Orthorhombic La2TeSeHF from first principles

La2TeSeHF was modelled from LuTeH (P-6m2; itself a constructed crystal) by making a 1 + 1 superlattice of Te and Se (0001) planes (on the ordered crystal's own axes), then replacing Lu by La, then replacing 50% of the H by F in an ordered pattern.

We optimised the atoms and lattice with plane-wave HSE06 in our DFT code, keeping the symmetry. For comparison we relaxed it with r2SCAN (our DFT code) and the machine-learned potential PET-MAD-S 1.6.

Computing times, on virtual CPUs of a shared AMD EPYC server
Method | k-points | One run
HSE06 (our DFT code) | 4×4×4 | 1.8 min on 2 CPUs
r2SCAN (our DFT code) | 6×6×6 | 2.4 min on 1 CPU
r2SCAN+rVV10 (our DFT code) | 6×6×6 | 90 s on 1 CPU
TASK (VASP) | 6×6×6 | not given
DSH (our DFT code) | 4×4×4 | 2.5 min on 2 CPUs
PET-MAD-S 1.6 | n/a | under 1 s on 1 CPU
One run is the wall time to compute the 12-atom cell from scratch, at fixed geometry with those k-points, plus any analysis of its bands, orbitals and charges, which differs between methods. One run of DSH (our DFT code) leaves out the run for its permittivity. Semilocal runs correct the energies, forces and stresses of HSE06 (our DFT code) for a coarse k-mesh, and a single run's time leaves them out.

Spin-orbit coupling is left out of the properties listed below, though the crystal holds Te. The HSE06 k-mesh is coarse, which can put its gap about 0.05 eV off.

data_La2TeSeHF
_symmetry_space_group_name_H-M 'Imm2'
_symmetry_Int_Tables_number 44
_cell_length_a 4.195
_cell_length_b 17.262
_cell_length_c 7.297
_cell_angle_alpha 90
_cell_angle_beta 90
_cell_angle_gamma 90
loop_
_atom_site_label
_atom_site_fract_x
_atom_site_fract_y
_atom_site_fract_z
F1 0 0.3699 0.3345
H1 0 0.129 0.3317
Se1 0 0.2523 0.6677
Te1 0.5 0 0.1761
Te2 0 0 0.6558
La1 0 0.13 0.0019
La2 0 0.3685 0.9982

Property | HSE06 | r2SCAN | PET-MAD-S 1.6
Band gap (eV) | 1.97 | 1.61 | n/a
Formation energy (eV/atom) | −2.339 | −2.400 | −2.407
Volume per atom (Å³) | 22.01 | 22.24 | 22.30
Bulk modulus (GPa) | n/a | n/a | 70
Harmonic-mean electron mass (m_e) | n/a | 0.366 | n/a

In HSE06 the gap is nearly direct in this ordered cell. Local-orbital LDA in the program CP2K disagrees on the harmonic-mean electron mass, giving 0.270 m_e.

At 0 K, HSE06 finds no imaginary vibration at the zone centre. Its HSE06 energy of mixing from La2TeSeH2 and La2TeSeF2 in the P-6m2 structure is +5 meV/atom.